Relaxed crystal structures

ZrOsP (Pnma), relaxed in OFR2:
{"group": "Pnma", "cell": {"a": 6.427, "b": 3.904, "c": 7.294}, "sites": [["Zr", "4c", 0.0202, 0.25, 0.178], ["Os", "4c", 0.1529, 0.25, 0.561], ["P", "4c", 0.2777, 0.25, 0.8771]]}
